Relaxed crystal structures

Rb2Au3 (Immm), relaxed in r2SCAN:
{"group": "Immm", "cell": {"a": 4.979, "b": 5.512, "c": 10.623}, "sites": [["Au", "2a", 0, 0, 0], ["Au", "4h", 0, 0.2472, 0.5], ["Rb", "4j", 0.5, 0, 0.3034]]}

Rb3Au7 (Cmmm), relaxed in r2SCAN:
{"group": "Cmmm", "cell": {"a": 5.62, "b": 13.466, "c": 7.282}, "sites": [["Au", "4e", 0.25, 0.25, 0], ["Au", "8n", 0, 0.1079, 0.196], ["Au", "2d", 0, 0, 0.5], ["Rb", "2b", 0.5, 0, 0], ["Rb", "4j", 0, 0.3368, 0.5]]}

RbAu2 (Fd-3m), relaxed in r2SCAN:
{"group": "Fd-3m", "origin": 2, "cell": {"a": 8.31}, "sites": [["Rb", "8b", 0.375, 0.375, 0.375], ["Au", "16c", 0, 0, 0]]}

RbAu (P63/mmc), relaxed in r2SCAN:
{"group": "P6_3/mmc", "cell": {"a": 5.654, "c": 5.352}, "sites": [["Au", "2a", 0, 0, 0], ["Rb", "2c", "1/3", "2/3", 0.25]]}

RbAu (I41/amd), relaxed in r2SCAN:
{"group": "I4_1/amd", "origin": 2, "cell": {"a": 5.411, "c": 20.048}, "sites": [["Au", "8c", 0, 0, 0], ["Rb", "8e", 0, 0.25, 0.5851]]}

Rb3Au4 (Ia-3d), relaxed in r2SCAN:
{"group": "Ia-3d", "cell": {"a": 12.261}, "sites": [["Au", "16a", 0, 0, 0], ["Au", "16b", 0.125, 0.125, 0.125], ["Rb", "24d", 0.375, 0, 0.25]]}

RbAu (P42/mmc), relaxed in r2SCAN:
{"group": "P4_2/mmc", "cell": {"a": 8.197, "c": 9.281}, "sites": [["Au", "4j", 0.1636, 0, 0], ["Au", "2d", 0.5, 0, 0], ["Au", "2b", 0.5, 0.5, 0], ["Rb", "8n", 0.2648, 0.2648, 0.25]]}

RbAu (P-4m2), relaxed in r2SCAN:
{"group": "P-4m2", "cell": {"a": 5.452, "c": 24.572}, "sites": [["Au", "1a", 0, 0, 0], ["Au", "1b", 0.5, 0.5, 0], ["Au", "4j", 0.2481, 0, 0.1973], ["Au", "4k", 0.2501, 0.5, 0.6018], ["Rb", "2g", 0, 0.5, 0.927], ["Rb", "2g", 0, 0.5, 0.1103], ["Rb", "2f", 0.5, 0.5, 0.2629], ["Rb", "2e", 0, 0, 0.3299], ["Rb", "2g", 0, 0.5, 0.4675]]}

RbAu (P42/nmc), relaxed in r2SCAN:
{"group": "P4_2/nmc", "origin": 1, "cell": {"a": 5.392, "c": 20.176}, "sites": [["Au", "8g", 0, 0.2501, 0.1256], ["Rb", "4c", 0, 0, 0.2897], ["Rb", "4d", 0, 0.5, 0.4599]]}
